Relaxed structures from a DFT study of the coincidence interface of NiAl(110) with N-terminated wurtzite AlN(000-1)

They can include metastable forms and reference structures, such as a clean host or a free molecule. Learned potentials proposed many of the starting structures, and made any amorphous part.

A slab (Al100N44Ni56), relaxed in r2SCAN with the first 38 atoms held:
200
Lattice="0 8.0993 0 -11.4542 0 0 0 0 35.8737" pbc="T T F"
N -9.78 0.406 14.147
N -4.585 1.871 14.147
N -7.696 2.584 14.093
N -10.831 3.318 14.072
N -2.51 4.079 14.114
N -5.62 4.825 14.141
N -8.713 5.543 14.138
N -0.382 6.274 14.121
N -3.549 7.024 14.084
N -6.683 7.758 14.07
N -1.452 1.139 14.175
Al -2.155 5.847 14.616
Al -3.206 0.655 14.741
Al -6.334 1.389 14.684
Al -9.443 2.183 14.717
Al -10.458 5.037 14.687
Al -5.301 6.611 14.686
Al -1.116 2.924 14.766
Al -4.247 3.633 14.808
Al -7.35 4.309 14.781
Al -8.4 7.311 14.786
Al -0.059 8.02 14.816
Ni -6.362 7.704 16.976
Ni -9.267 3.592 17.055
Ni -3.523 7.71 17.091
Al -7.822 1.607 17.235
Al -4.938 1.633 17.211
Al -2.098 1.623 17.25
Ni -6.432 3.643 17.201
Ni -0.684 3.629 17.182
Ni -9.199 7.661 17.232
Al -10.707 1.596 17.264
Ni -3.584 3.658 17.253
Al -10.674 5.669 17.316
Al -7.819 5.661 17.271
Al -4.978 5.652 17.285
Al -2.094 5.662 17.331
Ni -0.631 7.693 17.266
N -3.206 0.713 6.972
N -6.33 1.451 6.98
N -9.455 2.189 6.98
N -1.124 2.924 6.979
N -4.245 3.659 6.967
N -7.371 4.395 6.965
N -10.496 5.133 6.982
N -2.164 5.87 6.993
N -5.287 6.607 6.988
N -8.412 7.341 6.972
N -0.083 8.076 6.965
Al -9.789 0.42 7.269
Al -1.457 1.155 7.272
Al -4.579 1.893 7.272
Al -7.705 2.63 7.276
Al -10.83 3.366 7.284
Al -2.499 4.102 7.281
Al -5.622 4.837 7.268
Al -8.745 5.574 7.271
Al -0.415 6.312 7.289
Al -3.539 7.049 7.292
Al -6.665 7.784 7.28
N -9.788 0.397 9.257
N -1.451 1.133 9.26
N -4.571 1.871 9.261
N -7.699 2.608 9.266
N -10.825 3.344 9.275
N -2.495 4.081 9.271
N -5.617 4.813 9.257
N -8.738 5.55 9.26
N -0.407 6.292 9.28
N -3.531 7.028 9.285
N -6.662 7.761 9.272
Al -3.196 0.697 9.729
Al -6.319 1.428 9.712
Al -9.447 2.158 9.714
Al -1.122 2.896 9.722
Al -4.244 3.635 9.724
Al -7.363 4.372 9.72
Al -10.483 5.109 9.724
Al -2.154 5.843 9.728
Al -5.284 6.576 9.712
Al -8.415 7.316 9.716
Al -0.077 8.058 9.734
N -3.2 0.721 11.682
N -6.32 1.446 11.663
N -9.449 2.173 11.661
N -1.13 2.914 11.669
N -4.253 3.655 11.671
N -7.365 4.39 11.67
N -10.48 5.125 11.678
N -2.155 5.862 11.688
N -5.292 6.594 11.663
N -8.423 7.334 11.664
N -0.082 8.081 11.685
Al -3.545 7.053 12.147
Al -6.674 7.781 12.14
Al -9.789 0.421 12.201
Al -1.455 1.163 12.217
Al -4.582 1.899 12.191
Al -7.704 2.625 12.157
Al -10.832 3.356 12.152
Al -2.507 4.095 12.18
Al -5.623 4.837 12.195
Al -8.732 5.575 12.191
Al -0.4 6.314 12.177
Al -10.669 3.631 19.202
Al -7.837 3.63 19.204
Al -4.981 3.643 19.243
Al -2.1 3.644 19.235
Al -10.669 7.688 19.248
Al -7.788 7.69 19.201
Al -4.977 7.702 19.16
Al -2.123 7.699 19.217
Ni -9.238 1.591 19.268
Ni -6.387 1.63 19.265
Ni -3.551 1.635 19.288
Ni -0.672 1.614 19.288
Ni -9.222 5.661 19.307
Ni -6.402 5.653 19.312
Ni -3.563 5.676 19.283
Ni -0.651 5.667 19.286
Ni -9.249 3.643 21.243
Ni -0.661 3.646 21.241
Ni -6.386 7.699 21.233
Ni -3.546 7.701 21.231
Al -10.683 1.621 21.275
Al -7.819 1.62 21.274
Al -4.967 1.624 21.281
Al -2.103 1.623 21.28
Ni -6.4 3.647 21.285
Ni -3.537 3.649 21.279
Al -10.682 5.671 21.288
Al -7.821 5.672 21.301
Al -4.965 5.675 21.293
Al -2.102 5.675 21.278
Ni -9.24 7.696 21.272
Ni -0.669 7.698 21.26
Ni -9.256 1.624 23.284
Ni -6.394 1.633 23.287
Ni -3.529 1.631 23.294
Ni -0.666 1.624 23.291
Al -10.688 3.652 23.286
Al -7.832 3.652 23.299
Al -4.962 3.652 23.304
Al -2.092 3.652 23.291
Ni -9.258 5.684 23.303
Ni -6.392 5.672 23.305
Ni -3.528 5.673 23.294
Ni -0.668 5.681 23.292
Al -10.689 7.703 23.292
Al -7.816 7.703 23.293
Al -4.962 7.702 23.285
Al -2.104 7.701 23.285
Al -10.687 1.631 25.305
Al -7.826 1.63 25.306
Al -4.963 1.63 25.308
Al -2.097 1.63 25.307
Ni -9.26 3.657 25.327
Ni -6.395 3.657 25.337
Ni -3.527 3.654 25.335
Ni -0.665 3.654 25.326
Al -10.691 5.68 25.31
Al -7.826 5.681 25.315
Al -4.959 5.681 25.312
Al -2.097 5.681 25.308
Ni -9.257 7.704 25.331
Ni -6.391 7.704 25.324
Ni -3.53 7.708 25.322
Ni -0.668 7.708 25.329
Ni -9.257 1.631 27.316
Ni -6.394 1.636 27.316
Ni -3.529 1.636 27.318
Ni -0.666 1.632 27.317
Al -10.689 3.658 27.342
Al -7.828 3.658 27.345
Al -4.961 3.659 27.347
Al -2.095 3.659 27.344
Ni -9.259 5.685 27.322
Ni -6.392 5.681 27.322
Ni -3.528 5.682 27.319
Ni -0.667 5.685 27.318
Al -10.689 7.708 27.343
Al -7.823 7.708 27.342
Al -4.961 7.708 27.34
Al -2.1 7.708 27.341
Ni -9.259 3.661 29.259
Ni -6.394 3.661 29.26
Ni -3.528 3.659 29.261
Ni -0.665 3.66 29.258
Ni -9.257 7.71 29.258
Ni -6.392 7.71 29.256
Ni -3.53 7.711 29.256
Ni -0.667 7.711 29.258
Al -10.688 1.635 29.437
Al -7.825 1.635 29.437
Al -4.962 1.635 29.437
Al -2.098 1.635 29.436
Al -10.69 5.685 29.438
Al -7.825 5.685 29.438
Al -4.96 5.686 29.438
Al -2.098 5.686 29.438

A periodic cell (Al98N44Ni54), relaxed in r2SCAN with the first 38 atoms held:
196
Lattice="0 8.0993 0 -11.4542 0 0 0.2327 -0.3445 24.4566" pbc="T T T"
Ni -6.595 8.049 1.074
Ni -9.499 3.936 1.153
Ni -3.756 8.054 1.189
Al -8.054 1.951 1.333
Al -5.171 1.978 1.309
Al -2.331 1.967 1.348
Ni -6.665 3.988 1.299
Ni -0.917 3.974 1.281
Ni -9.432 8.006 1.331
Al -10.939 1.941 1.362
Ni -3.817 4.003 1.351
Al -10.906 6.013 1.415
Al -8.052 6.006 1.37
Al -5.211 5.997 1.383
Al -2.327 6.007 1.429
Ni -0.864 8.038 1.365
N -7.696 2.584 22.648
N -10.831 3.318 22.627
N -3.549 7.024 22.639
N -6.683 7.758 22.625
N -9.78 0.406 22.702
N -1.452 1.139 22.73
N -4.585 1.871 22.702
N -2.51 4.079 22.669
N -5.62 4.825 22.696
N -8.713 5.543 22.693
N -0.382 6.274 22.676
Al -6.334 1.389 23.239
Al -10.458 5.037 23.242
Al -2.155 5.847 23.171
Al -5.301 6.611 23.241
Al -3.206 0.655 23.296
Al -9.443 2.183 23.272
Al -1.116 2.924 23.321
Al -7.35 4.309 23.336
Al -8.4 7.311 23.341
Al -0.059 -0.08 23.371
Al -4.247 3.633 23.363
Ni -9.474 1.93 3.348
Ni -6.617 1.978 3.348
Al -10.91 3.973 3.305
Al -8.071 3.974 3.308
Al -5.207 3.987 3.349
Al -2.334 3.986 3.338
Al -10.905 8.027 3.348
Al -8.018 8.03 3.305
Al -5.205 8.043 3.263
Al -2.359 8.038 3.314
Ni -0.911 1.949 3.376
Ni -3.779 1.979 3.376
Ni -9.457 6.005 3.409
Ni -6.629 5.993 3.416
Ni -3.792 6.015 3.382
Ni -0.89 6.009 3.385
Ni -6.604 -0.065 5.333
Ni -3.768 -0.066 5.34
Ni -9.494 3.981 5.338
Ni -9.483 -0.068 5.37
Ni -0.92 -0.067 5.355
Al -10.933 1.958 5.355
Al -8.051 1.956 5.352
Al -5.181 1.959 5.36
Al -2.341 1.959 5.373
Ni -6.619 3.986 5.39
Ni -3.756 3.984 5.403
Ni -0.91 3.977 5.36
Al -10.928 6.004 5.395
Al -8.054 6.007 5.409
Al -5.185 6.009 5.403
Al -2.333 6.007 5.394
Ni -9.519 1.947 7.324
Ni -6.585 1.954 7.323
Al -10.941 -0.067 7.377
Al -8.04 -0.078 7.369
Al -5.171 -0.073 7.394
Al -2.344 -0.067 7.409
Ni -3.745 1.969 7.395
Ni -0.931 1.958 7.376
Al -10.944 3.986 7.392
Al -8.073 3.986 7.373
Al -5.181 3.984 7.423
Ni -9.525 6.015 7.423
Ni -6.601 5.984 7.417
Ni -3.739 5.997 7.424
Ni -0.912 6.023 7.432
Al -2.316 3.988 7.452
Al -8.041 1.955 9.256
Ni -9.519 -0.074 9.368
Ni -6.595 -0.086 9.395
Ni -0.886 -0.057 9.412
Al -10.957 1.982 9.374
Al -5.197 1.97 9.405
Ni -9.493 3.969 9.37
Ni -6.664 4.005 9.416
Al -8.073 6.018 9.401
Ni -3.744 -0.048 9.471
Al -2.336 1.961 9.476
Ni -3.774 3.989 9.49
Ni -0.886 3.977 9.523
Al -10.917 5.963 9.49
Al -5.181 6.017 9.455
Al -2.314 6.005 9.49
Ni -9.438 1.936 11.169
Al -8.051 0.055 11.332
Ni -6.751 2.067 11.292
Al -10.837 -0.059 11.439
Al -5.257 -0.029 11.45
Al -5.306 4.039 11.445
Al -2.232 -0.075 11.453
Ni -0.805 1.908 11.494
Ni -3.883 1.963 11.53
Ni -10.793 3.928 11.501
Al -2.356 3.946 11.494
Al -8.242 3.998 11.479
Ni -9.44 6.115 11.503
Ni -6.713 6.095 11.463
Ni -0.811 5.945 11.567
Ni -3.746 6.034 11.554
Ni -3.682 -0.057 13.279
Al -10.32 2.19 13.281
Ni -0.916 3.623 13.341
Ni -6.824 4.35 13.349
Ni -0.671 -0.057 13.367
Al -5.743 1.947 13.371
Ni -3.984 3.842 13.388
Al -10.735 5.41 13.377
Al -5.199 6.126 13.434
Al -8.078 6.492 13.392
Al -2.244 5.918 13.49
Al -2.439 1.89 13.566
N -6.261 1.456 15.144
N -9.542 2.159 15.055
N -8.355 7.253 15.116
N -3.161 0.764 15.187
N -0.095 -0.045 15.264
N -1.182 2.908 15.255
N -7.369 4.377 15.259
N -10.498 5.171 15.252
N -5.273 6.574 15.284
N -4.225 3.66 15.354
N -2.163 5.88 15.372
Al -9.786 0.376 15.681
Al -7.741 2.613 15.654
Al -6.636 7.795 15.742
Al -10.869 3.382 15.773
Al -3.531 7.089 15.825
Al -1.397 1.131 15.877
Al -4.55 1.914 15.863
Al -2.508 4.117 15.866
Al -5.629 4.799 15.851
Al -8.733 5.532 15.85
Al -0.42 6.341 15.875
N -9.767 0.385 17.622
N -7.715 2.589 17.616
N -1.447 1.136 17.747
N -4.572 1.865 17.737
N -10.821 3.342 17.679
N -5.622 4.813 17.743
N -8.74 5.547 17.721
N -3.538 7.054 17.73
N -6.667 7.772 17.657
N -2.487 4.086 17.767
N -0.4 6.29 17.761
Al -9.44 2.136 18.24
Al -0.047 -0.047 18.298
Al -3.194 0.696 18.333
Al -6.337 1.424 18.261
Al -1.111 2.899 18.308
Al -4.24 3.635 18.311
Al -7.367 4.339 18.271
Al -10.48 5.094 18.303
Al -2.158 5.851 18.31
Al -5.294 6.581 18.275
Al -8.405 7.315 18.267
N -9.447 2.163 20.149
N -0.067 -0.021 20.2
N -3.198 0.721 20.221
N -6.329 1.444 20.165
N -1.119 2.911 20.197
N -4.253 3.652 20.205
N -7.37 4.374 20.178
N -10.478 5.115 20.198
N -2.159 5.868 20.212
N -5.298 6.599 20.177
N -8.42 7.331 20.168
Al -10.824 3.35 20.746
Al -3.552 7.055 20.75
Al -6.678 7.785 20.737
Al -9.782 0.42 20.793
Al -1.446 1.161 20.815
Al -4.588 1.901 20.789
Al -7.709 2.621 20.75
Al -2.505 4.096 20.772
Al -5.629 4.838 20.781
Al -8.728 5.572 20.779
Al -0.397 6.315 20.769

A slab (Al100N44Ni56, net moment 6.8 μB), relaxed in r2SCAN with the first 38 atoms held:
200
Lattice="0 8.0993 0 -11.4542 0 0 0 0 35.8737" pbc="T T F"
N -9.78 0.406 14.147
N -4.585 1.871 14.147
N -7.696 2.584 14.093
N -10.831 3.318 14.072
N -2.51 4.079 14.114
N -5.62 4.825 14.141
N -8.713 5.543 14.138
N -0.382 6.274 14.121
N -3.549 7.024 14.084
N -6.683 7.758 14.07
N -1.452 1.139 14.175
Al -2.155 5.847 14.616
Al -3.206 0.655 14.741
Al -6.334 1.389 14.684
Al -9.443 2.183 14.717
Al -10.458 5.037 14.687
Al -5.301 6.611 14.686
Al -1.116 2.924 14.766
Al -4.247 3.633 14.808
Al -7.35 4.309 14.781
Al -8.4 7.311 14.786
Al -0.059 8.02 14.816
Ni -6.362 7.704 16.976
Ni -9.267 3.592 17.055
Ni -3.523 7.71 17.091
Al -7.822 1.607 17.235
Al -4.938 1.633 17.211
Al -2.098 1.623 17.25
Ni -6.432 3.643 17.201
Ni -0.684 3.629 17.182
Ni -9.199 7.661 17.232
Al -10.707 1.596 17.264
Ni -3.584 3.658 17.253
Al -10.674 5.669 17.316
Al -7.819 5.661 17.271
Al -4.978 5.652 17.285
Al -2.094 5.662 17.331
Ni -0.631 7.693 17.266
N -9.449 2.192 6.825
N -4.242 3.659 6.848
N -10.492 5.132 6.826
N -3.202 0.719 6.856
N -6.325 1.45 6.939
N -1.116 2.929 6.944
N -7.364 4.403 6.935
N -2.161 5.88 6.949
N -5.282 6.601 6.865
N -8.406 7.348 6.936
N -0.083 8.072 6.936
Al -4.527 1.914 7.232
Al -10.764 3.387 7.215
Al -5.563 4.852 7.233
Al -3.58 7.093 7.246
Al -9.777 0.49 7.265
Al -1.505 1.142 7.28
Al -7.76 2.616 7.268
Al -2.549 4.094 7.281
Al -8.806 5.562 7.263
Al -0.361 6.263 7.273
Al -6.613 7.742 7.277
N -9.791 0.38 9.207
N -1.438 1.14 9.216
N -4.584 1.863 9.207
N -7.688 2.613 9.213
N -10.837 3.342 9.211
N -2.482 4.083 9.222
N -5.63 4.81 9.204
N -8.723 5.554 9.207
N -0.422 6.304 9.221
N -3.52 7.016 9.226
N -6.677 7.777 9.218
Al -3.199 0.689 9.711
Al -6.317 1.432 9.742
Al -9.453 2.158 9.693
Al -1.11 2.897 9.748
Al -4.251 3.629 9.704
Al -7.355 4.371 9.745
Al -10.486 5.102 9.697
Al -5.282 6.571 9.691
Al -8.415 7.311 9.746
Al -2.156 5.843 9.755
Al -0.077 8.055 9.759
N -9.449 2.171 11.635
N -4.251 3.654 11.648
N -10.48 5.126 11.648
N -5.293 6.595 11.637
N -3.199 0.72 11.659
N -6.322 1.444 11.661
N -1.13 2.912 11.666
N -7.367 4.387 11.667
N -2.154 5.86 11.682
N -8.422 7.333 11.66
N -0.082 8.078 11.68
Al -9.788 0.425 12.215
Al -1.459 1.161 12.232
Al -4.579 1.901 12.199
Al -7.708 2.624 12.173
Al -10.829 3.357 12.158
Al -2.51 4.093 12.193
Al -5.62 4.838 12.201
Al -8.735 5.573 12.205
Al -0.397 6.311 12.193
Al -3.548 7.056 12.156
Al -6.671 7.779 12.158
Al -10.669 3.627 19.203
Al -7.837 3.626 19.205
Al -4.981 3.639 19.244
Al -2.1 3.64 19.235
Al -10.669 7.684 19.249
Al -7.787 7.686 19.202
Al -4.977 7.698 19.162
Al -2.123 7.695 19.218
Ni -9.238 1.586 19.266
Ni -6.387 1.626 19.263
Ni -3.551 1.631 19.288
Ni -0.672 1.609 19.287
Ni -6.401 5.648 19.311
Ni -9.222 5.657 19.305
Ni -3.562 5.671 19.282
Ni -0.651 5.663 19.284
Ni -9.249 3.633 21.244
Ni -0.66 3.637 21.242
Ni -6.386 7.689 21.235
Ni -3.546 7.692 21.232
Al -10.683 1.611 21.276
Al -7.819 1.611 21.274
Al -4.967 1.614 21.281
Al -2.103 1.613 21.28
Ni -6.399 3.637 21.285
Ni -3.536 3.64 21.28
Al -10.682 5.661 21.287
Al -7.82 5.662 21.301
Al -4.964 5.665 21.293
Al -2.102 5.665 21.278
Ni -9.239 7.687 21.274
Ni -0.669 7.688 21.262
Ni -9.256 1.61 23.285
Ni -6.394 1.619 23.288
Ni -3.529 1.617 23.294
Ni -0.665 1.609 23.292
Al -10.687 3.638 23.287
Al -7.832 3.637 23.299
Al -4.961 3.637 23.305
Al -2.091 3.638 23.292
Ni -9.258 5.669 23.304
Ni -6.392 5.657 23.306
Ni -3.527 5.658 23.294
Ni -0.667 5.666 23.292
Al -10.688 7.688 23.293
Al -7.815 7.689 23.294
Al -4.961 7.688 23.286
Al -2.104 7.687 23.286
Al -10.686 1.613 25.305
Al -7.825 1.612 25.307
Al -4.962 1.612 25.308
Al -2.097 1.612 25.308
Ni -9.259 3.639 25.328
Ni -6.394 3.639 25.338
Ni -3.527 3.636 25.335
Ni -0.664 3.635 25.327
Al -10.691 5.662 25.31
Al -7.825 5.663 25.315
Al -4.958 5.663 25.313
Al -2.097 5.663 25.308
Ni -9.256 7.685 25.332
Ni -6.391 7.686 25.325
Ni -3.529 7.69 25.323
Ni -0.667 7.689 25.33
Ni -9.256 1.61 27.317
Ni -6.393 1.615 27.317
Ni -3.528 1.615 27.319
Ni -0.665 1.611 27.318
Al -10.688 3.637 27.343
Al -7.827 3.637 27.346
Al -4.96 3.638 27.347
Al -2.095 3.638 27.345
Ni -9.258 5.664 27.323
Ni -6.391 5.66 27.323
Ni -3.527 5.661 27.319
Ni -0.666 5.664 27.319
Al -10.689 7.687 27.344
Al -7.823 7.687 27.343
Al -4.96 7.687 27.341
Al -2.099 7.687 27.342
Ni -9.258 3.638 29.26
Ni -6.393 3.638 29.261
Ni -3.527 3.637 29.262
Ni -0.664 3.637 29.259
Ni -9.256 7.687 29.259
Ni -6.391 7.687 29.257
Ni -3.529 7.688 29.257
Ni -0.666 7.688 29.259
Al -10.687 1.612 29.437
Al -7.825 1.612 29.437
Al -4.962 1.612 29.437
Al -2.096 1.613 29.437
Al -10.689 5.663 29.438
Al -7.825 5.663 29.438
Al -4.959 5.663 29.438
Al -2.097 5.663 29.438

A periodic cell (Al142N88Ni54), relaxed in r2SCAN with the first 38 atoms held:
284
Lattice="0 8.0993 0.0007 -11.4542 0 -0.0007 0.2348 -0.3416 34.3803" pbc="T T T"
Ni -6.595 8.049 1.075
Ni -9.499 3.937 1.152
Ni -3.755 8.055 1.189
Al -8.054 1.951 1.333
Al -5.171 1.978 1.309
Al -2.331 1.968 1.348
Ni -6.665 3.988 1.299
Ni -0.917 3.974 1.28
Ni -9.431 8.006 1.33
Al -10.939 1.941 1.361
Ni -3.817 4.003 1.351
Al -10.906 6.013 1.414
Al -8.052 6.006 1.369
Al -5.211 5.997 1.383
Al -2.327 6.007 1.429
Ni -0.864 8.038 1.365
N -6.679 7.764 32.549
N -9.777 0.411 32.626
N -4.581 1.876 32.626
N -7.692 2.589 32.573
N -10.827 3.323 32.551
N -2.506 4.085 32.594
N -5.616 4.83 32.62
N -8.709 5.549 32.617
N -0.378 6.28 32.6
N -3.545 7.029 32.564
N -1.448 1.144 32.654
Al -2.151 5.853 33.095
Al -3.202 0.661 33.22
Al -6.33 1.395 33.163
Al -9.439 2.189 33.196
Al -1.112 2.929 33.245
Al -10.454 5.042 33.166
Al -5.297 6.617 33.165
Al -0.055 -0.074 33.295
Al -4.243 3.638 33.287
Al -7.346 4.315 33.26
Al -8.396 7.317 33.265
Ni -9.474 1.93 3.347
Ni -6.616 1.978 3.347
Al -10.91 3.973 3.304
Al -8.07 3.974 3.308
Al -5.207 3.987 3.349
Al -2.334 3.986 3.338
Al -10.904 8.027 3.347
Al -8.017 8.03 3.305
Al -5.205 8.043 3.264
Al -2.359 8.038 3.314
Ni -0.911 1.949 3.376
Ni -3.778 1.979 3.376
Ni -9.457 6.005 3.408
Ni -6.629 5.993 3.416
Ni -3.791 6.015 3.382
Ni -0.89 6.01 3.385
Ni -9.493 3.98 5.337
Ni -6.604 8.034 5.333
Ni -3.768 8.033 5.34
Al -10.933 1.958 5.354
Al -8.051 1.956 5.352
Al -5.18 1.959 5.359
Al -2.341 1.959 5.373
Ni -6.619 3.986 5.39
Ni -3.755 3.984 5.403
Ni -0.91 3.977 5.36
Al -10.928 6.003 5.393
Al -8.054 6.007 5.408
Al -5.184 6.009 5.403
Al -2.332 6.007 5.394
Ni -9.482 8.031 5.369
Ni -0.919 8.032 5.355
Ni -9.518 1.947 7.323
Ni -6.585 1.954 7.322
Al -10.941 -0.067 7.376
Al -5.171 -0.073 7.393
Al -2.344 -0.067 7.408
Ni -3.744 1.969 7.395
Ni -0.93 1.958 7.375
Al -10.944 3.986 7.391
Al -8.073 3.985 7.373
Al -5.18 3.984 7.422
Ni -9.525 6.015 7.422
Ni -6.601 5.984 7.416
Ni -3.738 5.996 7.424
Ni -0.911 6.022 7.431
Al -8.04 8.021 7.369
Al -2.315 3.988 7.452
Al -8.041 1.955 9.255
Ni -9.519 -0.075 9.366
Ni -6.595 -0.087 9.394
Ni -0.886 -0.058 9.412
Al -10.957 1.982 9.372
Al -5.197 1.97 9.404
Ni -9.492 3.968 9.369
Ni -6.664 4.004 9.416
Al -8.072 6.017 9.401
Ni -3.744 -0.049 9.471
Al -2.336 1.961 9.475
Ni -3.774 3.989 9.491
Ni -0.886 3.976 9.523
Al -10.916 5.963 9.488
Al -5.181 6.016 9.455
Al -2.314 6.004 9.49
Ni -9.437 1.935 11.167
Al -8.051 0.054 11.331
Ni -6.75 2.065 11.29
Al -10.836 -0.06 11.438
Al -5.258 -0.03 11.449
Al -5.306 4.039 11.447
Al -2.231 -0.076 11.452
Ni -0.803 1.907 11.492
Ni -3.885 1.963 11.528
Ni -10.792 3.926 11.5
Al -2.355 3.944 11.494
Al -8.241 3.997 11.48
Ni -9.439 6.114 11.502
Ni -6.714 6.094 11.463
Ni -0.808 5.944 11.567
Ni -3.746 6.032 11.553
Ni -3.684 -0.059 13.277
Al -10.318 2.188 13.28
Ni -0.916 3.617 13.343
Ni -0.669 -0.05 13.368
Al -5.742 1.947 13.37
Ni -3.983 3.841 13.389
Ni -6.825 4.352 13.352
Al -10.732 5.404 13.375
Al -5.2 6.124 13.433
Al -8.077 6.495 13.393
Al -2.242 5.917 13.486
Al -2.442 1.886 13.559
N -6.257 1.46 15.144
N -9.537 2.162 15.054
N -8.352 7.257 15.117
N -3.158 0.769 15.186
N -0.091 -0.04 15.267
N -1.176 2.913 15.259
N -7.365 4.381 15.264
N -10.493 5.175 15.251
N -5.271 6.576 15.281
N -4.222 3.665 15.358
N -2.16 5.883 15.368
Al -9.782 0.381 15.682
Al -7.738 2.616 15.654
Al -6.632 7.799 15.741
Al -10.864 3.385 15.771
Al -3.529 7.092 15.818
Al -1.395 1.138 15.877
Al -4.548 1.919 15.863
Al -2.503 4.121 15.865
Al -5.625 4.804 15.855
Al -8.73 5.537 15.852
Al -0.418 6.344 15.869
N -9.76 0.391 17.626
N -7.712 2.593 17.617
N -1.444 1.142 17.749
N -4.57 1.869 17.74
N -10.815 3.346 17.676
N -5.618 4.819 17.75
N -8.738 5.553 17.724
N -3.537 7.057 17.721
N -6.66 7.777 17.656
N -2.481 4.09 17.766
N -0.4 6.292 17.754
Al -9.437 2.145 18.243
Al -0.043 -0.047 18.287
Al -3.193 0.694 18.328
Al -6.337 1.427 18.264
Al -1.103 2.907 18.307
Al -4.233 3.639 18.309
Al -7.365 4.342 18.269
Al -10.482 5.098 18.3
Al -2.158 5.857 18.305
Al -5.287 6.59 18.28
Al -8.394 7.321 18.267
N -0.06 -0.023 20.187
N -3.197 0.715 20.214
N -6.332 1.449 20.171
N -9.444 2.175 20.156
N -1.106 2.921 20.201
N -4.241 3.657 20.205
N -7.371 4.379 20.175
N -10.485 5.12 20.193
N -2.162 5.874 20.204
N -5.289 6.61 20.184
N -8.404 7.338 20.171
Al -9.775 0.425 20.768
Al -1.444 1.161 20.775
Al -4.585 1.9 20.772
Al -7.706 2.629 20.765
Al -10.814 3.363 20.772
Al -2.491 4.109 20.773
Al -5.625 4.845 20.759
Al -8.738 5.577 20.759
Al -0.408 6.316 20.767
Al -3.542 7.053 20.78
Al -6.663 7.793 20.766
N -9.774 0.404 22.667
N -1.444 1.138 22.673
N -4.577 1.876 22.671
N -7.698 2.611 22.664
N -10.813 3.345 22.67
N -2.487 4.084 22.673
N -5.617 4.824 22.663
N -8.735 5.559 22.661
N -0.404 6.293 22.668
N -3.534 7.029 22.676
N -6.656 7.769 22.666
Al -3.195 0.69 23.25
Al -4.237 3.637 23.245
Al -7.36 4.37 23.245
Al -10.48 5.106 23.248
Al -8.399 7.315 23.249
Al -0.067 -0.049 23.251
Al -6.32 1.426 23.253
Al -9.44 2.16 23.256
Al -1.109 2.897 23.252
Al -2.151 5.844 23.252
Al -5.279 6.58 23.251
N -0.074 -0.027 25.149
N -3.198 0.711 25.15
N -4.24 3.657 25.146
N -7.364 4.391 25.145
N -10.487 5.128 25.149
N -8.405 7.337 25.148
N -6.324 1.447 25.151
N -9.446 2.183 25.153
N -1.115 2.92 25.152
N -2.156 5.866 25.153
N -5.282 6.602 25.152
Al -9.784 0.423 25.731
Al -1.452 1.16 25.731
Al -4.575 1.899 25.729
Al -7.7 2.635 25.732
Al -10.824 3.371 25.734
Al -2.495 4.107 25.731
Al -5.618 4.842 25.728
Al -8.741 5.578 25.73
Al -0.41 6.316 25.735
Al -3.534 7.053 25.734
Al -6.661 7.788 25.733
N -9.782 0.402 27.628
N -1.447 1.138 27.629
N -4.569 1.877 27.628
N -7.694 2.613 27.631
N -10.82 3.349 27.635
N -2.491 4.086 27.633
N -5.613 4.819 27.625
N -8.735 5.556 27.627
N -0.404 6.295 27.637
N -3.528 7.032 27.638
N -6.657 7.766 27.632
Al -0.071 -0.043 28.222
Al -3.191 0.695 28.218
Al -6.313 1.427 28.207
Al -9.441 2.157 28.209
Al -1.115 2.895 28.213
Al -4.238 3.634 28.214
Al -7.357 4.372 28.213
Al -10.478 5.108 28.215
Al -2.149 5.842 28.217
Al -5.278 6.576 28.206
Al -8.407 7.315 28.21
N -0.077 -0.018 30.125
N -3.196 0.722 30.122
N -6.316 1.448 30.105
N -9.445 2.176 30.104
N -1.125 2.915 30.109
N -4.247 3.656 30.114
N -7.359 4.392 30.113
N -10.476 5.128 30.116
N -2.151 5.865 30.122
N -5.286 6.597 30.104
N -8.417 7.336 30.107
Al -9.785 0.426 30.717
Al -1.45 1.166 30.734
Al -4.577 1.904 30.71
Al -7.7 2.631 30.676
Al -10.829 3.361 30.668
Al -2.502 4.099 30.694
Al -5.618 4.842 30.711
Al -8.727 5.58 30.709
Al -0.395 6.319 30.694
Al -3.541 7.058 30.667
Al -6.67 7.786 30.661
